Relaxed structures from a DFT study of these cases:
- Mo(CO)6 adsorbed on a full inhibitor layer of butanoic acid (bound by nPrCOOH + OH* → C4H7O2* + H2O; 3.4 per nm²) on amorphous SiO2 with 4.1 OH per nm²
- the reaction [C4H7O2]* + Mo(CO)6 → [C4H7O2]Mo(CO)5* + CO at a full inhibitor layer of butanoic acid (bound by nPrCOOH + OH* → C4H7O2* + H2O; 3.4 per nm²) on amorphous SiO2 with 4.1 OH per nm²
- the reaction Mo(CO)6 → Mo(CO)5* + CO at a full inhibitor layer of butanoic acid (bound by nPrCOOH + OH* → C4H7O2* + H2O; 3.4 per nm²) on amorphous SiO2 with 4.1 OH per nm²
- Mo(CO)6 adsorbed on a full inhibitor layer of butanoic acid (bound by nPrCOOH + OH* → C4H7O2* + H2O; 3.4 per nm²), less one molecule per cell, on amorphous SiO2 with 4.1 OH per nm²
- the reaction [C4H7O2]* + Mo(CO)6 → [C4H7O2]Mo(CO)5* + CO at a full inhibitor layer of butanoic acid (bound by nPrCOOH + OH* → C4H7O2* + H2O; 3.4 per nm²), less one molecule per cell, on amorphous SiO2 with 4.1 OH per nm²
- the reaction Mo(CO)6 → Mo(CO)5* + CO at a full inhibitor layer of butanoic acid (bound by nPrCOOH + OH* → C4H7O2* + H2O; 3.4 per nm²), less one molecule per cell, on amorphous SiO2 with 4.1 OH per nm²

They can include metastable forms and reference structures, such as a clean host or a free molecule. Learned potentials proposed many of the starting structures, and made any amorphous part.

A slab (C25H42MoO70Si29), relaxed in r2SCAN+rVV10 with the first 34 atoms held:
167
Lattice="12.0481 0 0 -0.1842 12.0409 0 0 0 32.5" pbc="T T F"
H 6.495 8.504 6
H 1.397 2.37 6.221
H 5.891 4.253 6.189
H 11.44 11.547 6.236
O 0.269 11.591 6.618
O 0.771 2.226 6.933
O 8.161 3.645 7.092
H 10.633 4.226 7.212
Si 6.606 3.958 7.436
Si 6.571 8.685 7.449
Si 0.771 0.764 7.654
O 7.192 10.182 7.744
H 2.94 4.14 7.884
Si 9.444 3.98 8.027
O 5.941 2.668 8.148
O 7.549 7.546 8.092
O 5.076 8.57 8.086
O 2.237 0.405 8.21
O 6.488 5.182 8.481
O 9.145 0.083 8.704
O 11.695 0.874 8.784
O 9.067 5.368 8.81
O 3.884 10.753 8.875
O 9.703 2.679 8.951
Si 7.654 6.183 8.968
Si 7.948 10.878 9.001
Si 3.326 0.06 9.347
Si 10.2 1.178 9.301
Si 4.285 9.267 9.312
O 8.806 9.659 9.647
O 2.968 8.441 9.835
O 6.863 11.426 10.101
O 5.329 9.28 10.562
O 2.308 11.819 10.685
Si 3.005 4.295 9.328
O 2.994 5.889 9.473
O 4.47 1.165 9.659
Si 5.355 2.518 9.66
O 4.373 3.748 9.989
O 1.794 3.583 10.139
O 7.323 6.441 10.526
Si 2.846 7.027 10.577
O 6.526 2.637 10.784
O 10.332 1.103 10.903
Si 9.197 9.473 11.216
O 1.399 6.811 11.286
O 11.717 3.292 11.534
O 10.677 10.005 11.491
O 4.127 7.033 11.584
Si 1.285 3.309 11.654
O 9.018 7.959 11.734
Si 7.107 11.481 11.715
O 9.027 3.179 11.775
Si 10.445 2.375 11.91
Si 4.977 8.396 11.921
Si 7.589 2.447 11.988
Si 7.68 7.073 11.963
Si 1.991 0.285 12.132
O 7.926 0.872 12.052
O 8.172 10.352 12.093
O 1.942 1.923 12.213
O 0.303 11.811 12.296
O 6.413 7.943 12.504
O 1.686 4.579 12.619
Si 1.162 6.119 12.736
Si 11.419 10.612 12.794
O 5.888 11.292 12.773
O 3.997 9.252 12.873
O 8.006 5.939 13.057
O 2.755 11.606 13.23
O 11.692 6.116 13.338
O 0.239 9.355 13.327
O 10.756 1.827 13.391
O 7.041 2.81 13.474
O 1.915 7.161 13.744
H 4.179 5.594 13.807
O 10.331 11.248 13.844
H 3.734 3.099 13.851
Si 3.348 10.277 13.951
H 5.626 4.64 14.065
Si 10.242 0.706 14.419
Si 1.138 8.482 14.35
Si 5.884 11.367 14.413
C 4.677 4.932 14.518
O 9.192 4.204 14.637
Si 8.539 5.675 14.555
O 8.713 1.059 14.761
Si 7.345 1.921 14.813
C 3.856 3.678 14.767
O 6.146 0.843 14.914
Si 11.293 6.505 14.873
O 2.283 9.473 14.874
O 7.202 10.518 14.949
O 9.709 6.742 14.986
O 4.516 10.741 14.951
H 2.857 3.914 15.141
O 0.689 11.941 15.23
O 0.053 7.828 15.378
H 4.351 3.038 15.501
H 9.621 4.012 15.503
O 6.182 7.767 15.485
O 7.306 5.825 15.61
C 6.164 6.574 15.628
H 9.278 9.478 15.6
O 11.823 5.281 15.834
C 4.959 5.712 15.817
O 11.025 0.912 15.864
H 3.01 1.073 16.015
C 0.233 0.464 16.085
O 7.225 2.884 16.135
H 4.11 6.334 16.102
C 7.378 10.169 16.227
C 8.694 9.532 16.518
H 5.179 4.999 16.618
H 8.49 8.505 16.837
O 10.412 4.042 17.038
C 11.428 4.701 16.985
C 3.192 0.977 17.086
H 1.864 5.985 17.12
H 11.469 9.686 17.086
O 6.513 10.412 17.056
H 4.168 0.505 17.206
H 2.134 4.258 17.262
H 9.581 11.325 17.335
C 7.572 2.424 17.382
H 1.939 11.173 17.407
C 0.702 0.73 17.482
H 3.25 1.982 17.517
O 7.943 1.293 17.557
H 0.663 1.816 17.638
O 3.086 8.446 17.55
C 9.445 10.28 17.625
C 2.089 0.168 17.757
C 1.768 5.137 17.802
C 10.783 9.624 17.934
H 7.843 4.412 17.975
C 4.047 8.909 17.974
C 0.294 4.939 18.147
H 11.989 0.321 18.153
H 10.652 8.563 18.165
C 7.435 3.499 18.411
H 6.361 3.694 18.533
H 8.821 10.299 18.518
H -0.087 5.846 18.637
O 7.071 6.728 18.703
C 6.593 7.774 18.743
H 2.246 0.146 18.837
H 3.659 5.536 18.78
H 11.261 10.091 18.797
H 0.139 4.126 18.86
C 2.613 5.372 19.045
Mo 5.694 9.573 19.005
C 4.81 11.344 19.55
H 9.114 2.848 19.562
H 2.274 6.254 19.594
C 8.084 3.167 19.748
H 2.571 4.518 19.725
O 4.512 0.237 20.006
H 7.308 1.162 20
H 8.14 4.093 20.327
C 7.198 10.097 20.28
C 7.341 2.104 20.546
C 4.826 8.775 20.559
H 6.313 2.414 20.75
O 7.967 10.337 21.096
H 7.83 1.921 21.504
O 4.299 8.284 21.462

A slab (C22H36MoO70Si29), relaxed in r2SCAN+rVV10 with the first 34 atoms held:
158
Lattice="12.0481 0 0 -0.1842 12.0409 0 0 0 30" pbc="T T F"
H 6.495 8.504 6
H 1.397 2.37 6.221
H 5.891 4.253 6.189
H 11.44 11.547 6.236
O 0.269 11.591 6.618
O 0.771 2.226 6.933
O 8.161 3.645 7.092
H 10.633 4.226 7.212
Si 6.606 3.958 7.436
Si 6.571 8.685 7.449
Si 0.771 0.764 7.654
O 7.192 10.182 7.744
H 2.94 4.14 7.884
Si 9.444 3.98 8.027
O 5.941 2.668 8.148
O 7.549 7.546 8.092
O 5.076 8.57 8.086
O 2.237 0.405 8.21
O 6.488 5.182 8.481
O 9.145 0.083 8.704
O 11.695 0.874 8.784
O 9.067 5.368 8.81
O 3.884 10.753 8.875
O 9.703 2.679 8.951
Si 7.654 6.183 8.968
Si 7.948 10.878 9.001
Si 3.326 0.06 9.346
Si 10.2 1.178 9.301
Si 4.285 9.267 9.312
O 8.806 9.659 9.647
O 2.968 8.441 9.835
O 6.863 11.426 10.101
O 5.329 9.28 10.562
O 2.308 11.819 10.685
Si 3.014 4.3 9.33
O 3.019 5.896 9.463
O 4.467 1.164 9.659
Si 5.359 2.514 9.659
O 4.379 3.744 9.988
O 1.8 3.611 10.156
O 7.317 6.461 10.518
Si 2.859 7.024 10.576
O 6.539 2.618 10.77
O 10.348 1.11 10.905
Si 9.201 9.487 11.214
O 1.414 6.792 11.285
O 10.679 10.043 11.478
O 11.734 3.292 11.558
O 4.139 7.032 11.585
Si 1.303 3.325 11.673
O 9.032 7.97 11.731
Si 7.108 11.49 11.714
O 9.03 3.188 11.755
Si 10.445 2.387 11.911
Si 4.992 8.391 11.92
Si 7.594 2.449 11.986
Si 7.696 7.077 11.953
Si 2.006 0.295 12.133
O 7.941 0.873 12.066
O 8.166 10.352 12.089
O 1.969 1.931 12.209
O 0.318 11.844 12.382
O 6.427 7.935 12.52
O 1.708 4.584 12.652
Si 1.179 6.128 12.749
O 5.874 11.298 12.75
Si 11.388 10.642 12.801
O 4.016 9.242 12.884
O 8.068 5.913 13
O 2.759 11.61 13.242
O 11.705 6.107 13.346
O 0.199 9.384 13.346
O 10.709 1.869 13.41
O 7.04 2.835 13.453
O 1.9 7.21 13.737
O 10.279 11.302 13.806
Si 3.369 10.278 13.95
Si 10.209 0.741 14.441
Si 1.11 8.519 14.363
Si 5.905 11.384 14.394
Si 8.505 5.7 14.529
Si 7.311 1.994 14.841
O 9.005 4.192 14.773
O 6.149 0.862 14.867
O 8.703 1.124 14.858
H 1.785 1.475 14.942
Si 11.31 6.493 14.884
O 2.278 9.504 14.871
O 7.193 10.471 14.889
O 4.539 10.743 14.948
O 9.719 6.696 14.983
H 3.43 1.858 15.446
O 7.168 6.21 15.373
H 4.63 7.078 15.399
O 0.043 7.829 15.386
H 9.559 4.064 15.59
O 11.134 0.92 15.796
C 2.393 1.819 15.782
O 11.862 5.277 15.841
H 9.524 9.906 15.928
H 2.075 2.84 16.011
H 8.475 8.532 15.983
H 4.405 5.491 16.109
O -0.1 10.959 16.09
O 7.024 2.827 16.179
C 7.479 10.361 16.217
C 4.512 6.552 16.349
C 12.01 0.079 16.396
H 7.56 3.577 16.467
H 2.373 6.847 16.499
C 8.667 9.492 16.474
C 6.96 6.015 16.69
H 2.452 11.948 16.761
C 11.46 4.614 16.945
C 2.242 0.902 16.987
O 10.427 3.985 16.971
C 3.273 7.044 17.083
O 6.806 10.907 17.056
C 5.768 6.752 17.208
H 6.015 7.82 17.25
O 7.677 5.288 17.347
H 3.323 8.117 17.279
C 0.784 0.759 17.454
H 0.352 1.733 17.682
H 1.312 4.212 17.717
H 11.025 8.645 17.66
H 2.829 1.286 17.826
H 9.845 7.33 17.801
O 4.604 3.546 17.881
O 8.853 1.093 18.04
H 3.165 6.529 18.042
C 8.982 9.312 17.951
C 0.39 4.694 18.071
H 0.662 5.747 18.196
H 5.602 6.414 18.232
C 10.118 8.322 18.176
H 0.747 0.133 18.349
H 9.238 10.285 18.381
H 8.081 8.981 18.475
C 7.919 1.345 18.643
C 5.278 2.91 18.551
O 4.527 11.238 19.026
H 11.531 3.088 19.171
H 10.343 8.221 19.239
C 5.317 0.117 19.321
C 11.955 4.074 19.373
H 11.135 4.676 19.773
Mo 6.35 1.802 19.914
H 1.842 3.329 20.004
C 7.386 3.494 20.44
C 1.039 3.967 20.384
H 1.473 4.946 20.602
O 7.971 4.432 20.726
C 4.895 2.233 21.278
H 0.694 3.54 21.325
C 7.312 0.715 21.359
O 4.085 2.478 22.049
O 7.839 0.108 22.172

A slab (C22H36MoO70Si29), relaxed in r2SCAN+rVV10 with the first 34 atoms held:
158
Lattice="12.0481 0 0 -0.1842 12.0409 0 0 0 30" pbc="T T F"
H 6.495 8.504 6
H 1.397 2.37 6.221
H 5.891 4.253 6.189
H 11.44 11.547 6.236
O 0.269 11.591 6.618
O 0.771 2.226 6.933
O 8.161 3.645 7.092
H 10.633 4.226 7.212
Si 6.606 3.958 7.436
Si 6.571 8.685 7.449
Si 0.771 0.764 7.654
O 7.192 10.182 7.744
H 2.94 4.14 7.884
Si 9.444 3.98 8.027
O 5.941 2.668 8.148
O 7.549 7.546 8.092
O 5.076 8.57 8.086
O 2.237 0.405 8.21
O 6.488 5.182 8.481
O 9.145 0.083 8.704
O 11.695 0.874 8.784
O 9.067 5.368 8.81
O 3.884 10.753 8.875
O 9.703 2.679 8.951
Si 7.654 6.183 8.968
Si 7.948 10.878 9.001
Si 3.326 0.06 9.346
Si 10.2 1.178 9.301
Si 4.285 9.267 9.312
O 8.806 9.659 9.647
O 2.968 8.441 9.835
O 6.863 11.426 10.101
O 5.329 9.28 10.562
O 2.308 11.819 10.685
Si 3.015 4.296 9.332
O 3.026 5.892 9.467
O 4.471 1.162 9.657
Si 5.361 2.512 9.661
O 4.381 3.742 9.99
O 1.804 3.604 10.161
O 7.303 6.459 10.513
Si 2.862 7.024 10.574
O 6.535 2.62 10.782
O 10.336 1.1 10.902
Si 9.177 9.48 11.224
O 1.415 6.792 11.277
O 10.656 10.012 11.514
O 11.73 3.279 11.558
O 4.131 7.042 11.594
Si 1.299 3.311 11.675
O 9.011 7.962 11.737
Si 7.091 11.499 11.713
O 9.035 3.181 11.757
Si 10.445 2.371 11.911
Si 4.992 8.395 11.93
Si 7.597 2.452 11.993
Si 7.684 7.057 11.953
Si 1.976 0.284 12.126
O 7.94 0.874 12.072
O 8.134 10.347 12.093
O 1.957 1.921 12.224
O 0.277 11.84 12.293
O 6.421 7.918 12.528
O 1.693 4.576 12.653
Si 1.17 6.12 12.731
O 5.83 11.355 12.725
Si 11.403 10.636 12.805
O 4.04 9.248 12.918
O 8.058 5.87 12.973
O 2.711 11.57 13.222
O 11.686 6.134 13.3
O 0.253 9.398 13.34
O 10.716 1.829 13.401
O 7.067 2.846 13.472
O 1.898 7.177 13.741
O 10.304 11.259 13.853
Si 3.345 10.278 13.964
Si 10.212 0.713 14.441
Si 1.127 8.496 14.356
Si 5.854 11.441 14.368
Si 8.536 5.614 14.485
O 9.174 4.141 14.653
O 8.697 1.072 14.839
Si 7.339 1.979 14.844
Si 11.269 6.514 14.83
O 7.121 10.491 14.82
O 6.127 0.909 14.87
O 9.675 6.707 14.921
O 2.305 9.447 14.904
O 4.487 10.831 14.952
H 2.826 1.564 15.302
O 7.147 5.849 15.349
H 4.71 6.206 15.334
O 0.685 11.891 15.265
H 9.739 3.972 15.436
O 0.014 7.839 15.361
H 9.303 9.416 15.427
H 4.602 4.473 15.535
O 11.722 5.243 15.766
O 11.038 0.926 15.858
H 2.369 5.408 15.935
H 8.036 8.328 15.902
C 0.274 0.554 16.046
C 4.534 5.423 16.073
C 7.523 10.32 16.105
O 7.164 2.843 16.193
C 8.553 9.243 16.205
C 3.023 1.933 16.31
H 4.105 1.959 16.444
H 2.645 2.956 16.374
O 5.305 8.453 16.395
H 7.942 3.163 16.658
C 3.147 5.593 16.676
C 7.033 5.596 16.67
C 11.251 4.864 16.986
O 7.045 10.947 17.018
O 10.517 3.908 17.06
C 5.617 5.458 17.145
H 3.006 6.61 17.056
H 2.693 0.012 17.21
H 10.897 10.347 17.188
C 0.845 1.095 17.32
C 2.365 1.044 17.358
O 8.009 5.498 17.38
C 4.9 8.799 17.405
H 0.461 2.109 17.458
H 2.992 4.907 17.513
H 9.747 8.161 17.596
C 9.181 9.098 17.579
H 5.594 4.55 17.754
H 11.795 6.729 17.802
H 5.452 6.279 17.851
O 1.267 9.614 17.888
C 10.092 10.269 17.923
H 9.534 11.207 17.928
H 0.4 0.5 18.127
C 11.748 5.684 18.131
H 0.748 5.399 18.291
H 8.394 8.998 18.329
H 2.691 1.342 18.358
C 2.31 9.58 18.354
O 5.232 0.39 18.665
C 4.727 11.351 18.814
H 10.551 10.141 18.905
H 9.883 5.741 19.175
Mo 4.158 9.395 19.223
C 10.931 5.537 19.405
H 10.974 4.501 19.749
C 3.643 7.489 19.739
O 3.336 6.431 20.051
H 11.384 7.522 20.148
C 5.993 9.1 20.102
C 11.436 6.483 20.485
O 7.003 8.919 20.602
H 0.428 6.27 20.746
C 3.381 10.056 21.003
H 10.839 6.401 21.394
O 2.939 10.425 21.989

A slab (C22H36MoO70Si29), relaxed in r2SCAN+rVV10 with the first 34 atoms held:
158
Lattice="12.0481 0 0 -0.1842 12.0409 0 0 0 30" pbc="T T F"
H 6.495 8.504 6
H 1.397 2.37 6.221
H 5.891 4.253 6.189
H 11.44 11.547 6.236
O 0.269 11.591 6.618
O 0.771 2.226 6.933
O 8.161 3.645 7.092
H 10.633 4.226 7.212
Si 6.606 3.958 7.436
Si 6.571 8.685 7.449
Si 0.771 0.764 7.654
O 7.192 10.182 7.744
H 2.94 4.14 7.884
Si 9.444 3.98 8.027
O 5.941 2.668 8.148
O 7.549 7.546 8.092
O 5.076 8.57 8.086
O 2.237 0.405 8.21
O 6.488 5.182 8.481
O 9.145 0.083 8.704
O 11.695 0.874 8.784
O 9.067 5.368 8.81
O 3.884 10.753 8.875
O 9.703 2.679 8.951
Si 7.654 6.183 8.968
Si 7.948 10.878 9.001
Si 3.326 0.06 9.346
Si 10.2 1.178 9.301
Si 4.285 9.267 9.312
O 8.806 9.659 9.647
O 2.968 8.441 9.835
O 6.863 11.426 10.101
O 5.329 9.28 10.562
O 2.308 11.819 10.685
Si 3.013 4.295 9.33
O 3.022 5.892 9.457
O 4.471 1.161 9.656
Si 5.36 2.512 9.659
O 4.377 3.74 9.991
O 1.797 3.608 10.157
O 7.316 6.453 10.521
Si 2.859 7.02 10.567
O 6.543 2.619 10.768
O 10.331 1.104 10.908
Si 9.19 9.483 11.218
O 1.408 6.787 11.264
O 10.666 10.028 11.493
O 11.728 3.272 11.561
O 4.135 7.028 11.58
Si 1.298 3.31 11.671
O 9.02 7.967 11.735
Si 7.098 11.489 11.713
O 9.03 3.177 11.784
Si 10.443 2.369 11.927
Si 4.984 8.389 11.919
Si 7.585 2.449 11.995
Si 7.686 7.073 11.956
Si 1.99 0.29 12.131
O 7.927 0.871 12.08
O 8.155 10.35 12.091
O 1.968 1.927 12.218
O 0.289 11.847 12.291
O 6.417 7.93 12.521
O 1.685 4.578 12.648
Si 1.16 6.12 12.721
O 5.855 11.294 12.737
Si 11.391 10.66 12.792
O 4.006 9.234 12.884
O 8.057 5.919 13.017
O 2.742 11.586 13.221
O 11.679 6.131 13.307
O 0.218 9.412 13.346
O 10.718 1.855 13.433
O 7.015 2.846 13.454
O 1.889 7.188 13.719
O 10.282 11.293 13.824
Si 3.353 10.273 13.946
Si 1.119 8.507 14.332
Si 5.881 11.389 14.378
Si 10.181 0.734 14.455
Si 8.49 5.701 14.545
Si 7.279 2.006 14.844
O 8.963 4.186 14.796
O 6.132 0.861 14.856
O 8.677 1.144 14.851
Si 11.317 6.496 14.858
O 2.29 9.463 14.873
O 7.183 10.483 14.873
O 4.526 10.736 14.942
O 9.729 6.668 15.007
O 0.673 11.94 15.197
O 7.176 6.247 15.402
O 0.033 7.845 15.361
H 9.542 4.081 15.599
H 4.581 6.775 15.607
O -0.066 5.301 15.78
O 10.968 0.766 15.919
H 9.497 9.977 15.936
H 8.506 8.564 15.998
C 0.124 0.183 16.114
O 6.968 2.822 16.191
C 7.437 10.36 16.198
H 7.498 3.574 16.486
C 8.654 9.536 16.481
C 11.654 4.433 16.747
C 7.017 6.079 16.734
C 4.551 6.586 16.683
H 4.354 5.517 16.813
O 10.543 3.963 16.862
H 2.475 7.176 16.894
H 1.377 3.371 17.049
O 6.722 10.861 17.033
H 6.145 7.974 17.092
O 4.059 1.179 17.183
H 3.624 8.48 17.194
H 2.202 11.175 17.155
C 5.919 6.922 17.297
C 3.448 7.41 17.333
O 7.701 5.297 17.359
H 0.968 9.962 17.371
C 0.762 4.077 17.626
C 0.258 11.98 17.558
H 11.017 8.769 17.713
H 1.389 4.964 17.755
C 1.331 10.919 17.76
H 9.879 7.429 17.86
H 0.782 0.898 17.97
C 8.947 9.383 17.965
C 4.748 1.162 18.092
H 11.379 11.747 18.091
O 8.699 1.179 18.197
C 10.11 8.435 18.223
H 5.906 6.776 18.376
H 3.391 7.214 18.407
H 9.153 10.37 18.39
H 8.048 9.022 18.473
C 7.678 1.211 18.704
H 11.719 2.634 18.776
C 0.347 3.472 18.959
H 2.15 2.292 19.224
C 1.717 10.777 19.224
H 10.328 8.359 19.289
H 2.498 10.026 19.355
H 11.813 4.208 19.519
O 5.57 4.389 19.593
H 2.092 11.723 19.622
C 5.746 3.262 19.674
Mo 5.918 1.223 19.793
C 1.554 3.028 19.772
H 0.862 10.481 19.837
C 5.751 11.206 19.836
O 5.708 10.065 19.868
H 2.213 3.87 20
H 1.253 2.574 20.716
C 4.299 1.177 21.031
C 7.086 1.35 21.467
O 3.432 1.139 21.778
O 7.743 1.431 22.399

A slab (C16H36O64Si29), relaxed in r2SCAN+rVV10 with the first 34 atoms held:
145
Lattice="12.0481 0 0 -0.1842 12.0409 0 0 0 30" pbc="T T F"
H 6.495 8.504 6
H 1.397 2.37 6.221
H 5.891 4.253 6.189
H 11.44 11.547 6.235
O 0.269 11.591 6.618
O 0.771 2.226 6.933
O 8.161 3.645 7.092
H 10.633 4.226 7.212
Si 6.606 3.958 7.436
Si 6.571 8.685 7.449
Si 0.771 0.764 7.654
O 7.192 10.182 7.744
H 2.94 4.14 7.884
Si 9.444 3.98 8.027
O 5.941 2.668 8.148
O 7.549 7.546 8.092
O 5.076 8.57 8.086
O 2.237 0.405 8.21
O 6.488 5.182 8.481
O 9.145 0.083 8.704
O 11.695 0.874 8.784
O 9.067 5.368 8.81
O 3.884 10.753 8.875
O 9.703 2.679 8.951
Si 7.654 6.183 8.968
Si 7.948 10.878 9.001
Si 3.326 0.06 9.346
Si 10.2 1.178 9.301
Si 4.285 9.267 9.312
O 8.806 9.659 9.647
O 2.968 8.441 9.835
O 6.863 11.426 10.101
O 5.329 9.28 10.562
O 2.308 11.819 10.685
Si 3.011 4.295 9.33
O 3.027 5.892 9.455
O 4.472 1.16 9.657
Si 5.361 2.512 9.66
O 4.374 3.737 9.992
O 1.792 3.613 10.157
O 7.314 6.46 10.517
Si 2.863 7.019 10.565
O 6.544 2.624 10.768
O 10.334 1.103 10.908
Si 9.193 9.486 11.216
O 1.412 6.786 11.261
O 10.672 10.032 11.479
O 11.729 3.269 11.574
O 4.138 7.028 11.58
Si 1.299 3.311 11.673
O 9.024 7.97 11.735
Si 7.099 11.487 11.715
O 9.031 3.173 11.79
Si 10.443 2.363 11.934
Si 4.987 8.389 11.92
Si 7.584 2.448 11.997
Si 7.691 7.075 11.953
Si 1.996 0.293 12.132
O 7.926 0.871 12.072
O 8.162 10.353 12.092
O 1.977 1.93 12.216
O 0.293 11.857 12.301
O 6.421 7.929 12.522
O 1.686 4.579 12.65
Si 1.161 6.121 12.717
O 5.864 11.291 12.748
Si 11.399 10.658 12.779
O 4.006 9.233 12.883
O 8.071 5.91 12.998
O 2.744 11.588 13.225
O 11.677 6.138 13.293
O 0.235 9.413 13.321
O 10.719 1.841 13.438
O 7.009 2.839 13.455
O 1.891 7.185 13.718
O 10.298 11.278 13.825
Si 3.356 10.274 13.947
Si 1.122 8.509 14.321
Si 5.885 11.386 14.393
Si 10.172 0.717 14.452
Si 8.501 5.681 14.525
O 8.664 1.122 14.827
Si 7.274 1.996 14.846
O 8.994 4.17 14.763
Si 11.317 6.503 14.845
O 6.116 0.863 14.863
O 2.286 9.466 14.872
O 7.181 10.483 14.893
O 4.526 10.731 14.945
O 9.729 6.655 14.998
O 0.022 7.86 15.343
O 0.696 11.997 15.293
O 7.165 6.195 15.365
H 4.602 6.709 15.459
H 9.586 4.061 15.554
O -0.025 5.326 15.764
O 10.922 0.729 15.932
H 8.501 8.536 15.934
H 9.49 9.951 15.97
C 0.065 0.131 16.166
O 7.002 2.823 16.192
C 7.426 10.32 16.224
H 7.583 3.527 16.498
H 4.38 5.347 16.543
C 4.522 6.432 16.513
C 8.639 9.477 16.474
C 11.738 4.355 16.639
H 2.405 6.882 16.642
C 7.018 6.05 16.699
H 1.327 3.071 16.784
O 10.627 3.89 16.775
H 6.016 7.863 17.114
H 3.452 8.225 17.102
O 6.717 10.801 17.069
C 5.83 6.788 17.232
C 3.335 7.14 17.153
H 1.281 10.046 17.257
C 0.893 3.877 17.393
H 1.642 4.67 17.416
O 7.784 5.377 17.352
H 2.179 11.512 17.526
C 0.045 11.761 17.597
H 11.012 8.717 17.7
H 9.921 7.331 17.758
C 1.303 10.953 17.866
H 11.191 11.208 17.883
C 8.914 9.241 17.951
H 0.199 0.63 18.208
H 3.229 6.863 18.205
C 10.11 8.324 18.176
H 5.766 6.574 18.299
H 8.023 8.813 18.418
H 9.067 10.205 18.444
H 11.786 2.651 18.718
C 0.56 3.365 18.789
H 2.167 1.905 18.875
H 10.314 8.201 19.241
C 1.432 10.592 19.338
H 0.182 4.197 19.391
C 1.775 2.741 19.46
H 2.338 10.013 19.522
H 2.584 3.466 19.569
H 0.579 9.997 19.674
H 1.479 11.487 19.963
H 1.528 2.368 20.455

A slab (C16H36O64Si29), relaxed in r2SCAN+rVV10 with the first 34 atoms held:
145
Lattice="12.0481 0 0 -0.1842 12.0409 0 0 0 30" pbc="T T F"
H 6.495 8.504 6
H 1.397 2.37 6.221
H 5.891 4.253 6.189
H 11.44 11.547 6.236
O 0.269 11.591 6.618
O 0.771 2.226 6.933
O 8.161 3.645 7.092
H 10.633 4.226 7.212
Si 6.606 3.958 7.436
Si 6.571 8.685 7.449
Si 0.771 0.764 7.654
O 7.192 10.182 7.744
H 2.94 4.14 7.884
Si 9.444 3.98 8.027
O 5.941 2.668 8.148
O 7.549 7.546 8.092
O 5.076 8.57 8.086
O 2.237 0.405 8.21
O 6.488 5.182 8.481
O 9.145 0.083 8.704
O 11.695 0.874 8.784
O 9.067 5.368 8.81
O 3.884 10.753 8.875
O 9.703 2.679 8.951
Si 7.654 6.183 8.968
Si 7.948 10.878 9.001
Si 3.326 0.06 9.346
Si 10.2 1.178 9.301
Si 4.285 9.267 9.312
O 8.806 9.659 9.647
O 2.968 8.441 9.835
O 6.863 11.426 10.101
O 5.329 9.28 10.562
O 2.308 11.819 10.685
Si 3.014 4.3 9.329
O 3.029 5.896 9.459
O 4.468 1.162 9.659
Si 5.359 2.512 9.661
O 4.376 3.74 9.991
O 1.794 3.62 10.154
O 7.31 6.467 10.513
Si 2.863 7.022 10.572
O 6.535 2.614 10.776
O 10.347 1.11 10.905
Si 9.197 9.487 11.215
O 1.418 6.788 11.277
O 10.674 10.045 11.482
O 11.729 3.292 11.564
O 4.14 7.031 11.585
Si 1.298 3.326 11.67
O 9.03 7.97 11.732
Si 7.105 11.49 11.715
O 9.025 3.184 11.762
Si 10.441 2.384 11.915
Si 7.694 7.075 11.949
Si 4.992 8.39 11.92
Si 7.589 2.446 11.996
Si 2.003 0.296 12.132
O 7.942 0.87 12.072
O 8.16 10.349 12.09
O 1.967 1.932 12.2
O 0.314 11.845 12.383
O 6.425 7.932 12.523
O 1.706 4.582 12.653
Si 1.18 6.128 12.74
Si 11.385 10.643 12.804
O 5.869 11.304 12.751
O 4.011 9.245 12.877
O 8.069 5.898 12.979
O 2.752 11.615 13.247
O 11.703 6.114 13.328
O 0.197 9.385 13.347
O 10.704 1.862 13.414
O 7.032 2.829 13.463
O 1.9 7.207 13.732
O 10.278 11.3 13.814
Si 3.367 10.279 13.946
Si 10.198 0.738 14.447
Si 1.11 8.516 14.359
Si 5.903 11.387 14.397
Si 8.513 5.676 14.506
O 9.028 4.171 14.734
H 1.545 1.736 14.835
O 6.142 0.863 14.877
O 8.697 1.129 14.873
Si 7.301 1.995 14.859
Si 11.304 6.495 14.864
O 2.278 9.499 14.867
O 7.195 10.476 14.882
O 4.537 10.739 14.945
O 9.712 6.692 14.959
H 3.2 2.209 15.209
O 7.164 6.154 15.344
H 4.611 6.475 15.38
O 0.043 7.823 15.38
H 9.6 4.016 15.529
C 2.204 2.079 15.636
O 11.111 0.915 15.812
O 11.825 5.26 15.812
H 1.839 3.062 15.948
H 8.512 8.533 15.917
H 9.528 9.931 15.949
O -0.06 10.984 16.085
O 7.019 2.842 16.192
C 7.467 10.33 16.213
C 12.035 0.105 16.381
C 4.521 6.219 16.438
H 2.675 0.15 16.486
H 7.627 3.513 16.519
H 4.463 5.127 16.493
H 2.376 6.498 16.486
C 8.669 9.473 16.454
C 7.022 6.033 16.68
C 2.233 1.099 16.8
O 10.459 3.893 16.93
C 11.403 4.649 16.94
H 3.293 7.934 16.949
C 3.262 6.844 17.021
H 5.888 7.776 17.041
O 6.778 10.838 17.06
C 5.777 6.693 17.181
C 0.84 0.821 17.39
O 7.832 5.434 17.353
H 2.871 1.487 17.598
H 0.353 1.751 17.687
H 9.9 7.301 17.723
H 11.028 8.667 17.663
H 1.194 4.58 17.941
C 8.951 9.235 17.93
C 0.184 4.959 18.142
H 3.141 6.583 18.076
C 10.124 8.287 18.144
H 0.3 6.048 18.184
H 0.937 0.168 18.259
H 5.704 6.498 18.251
H 8.052 8.838 18.409
H 9.147 10.196 18.414
H 10.328 8.153 19.208
H 11.566 3.318 19.354
C 11.67 4.402 19.44
H 10.658 4.791 19.582
H 1.513 4.359 20.504
C 0.505 4.76 20.627
H 0.591 5.843 20.74
H 0.097 4.36 21.555
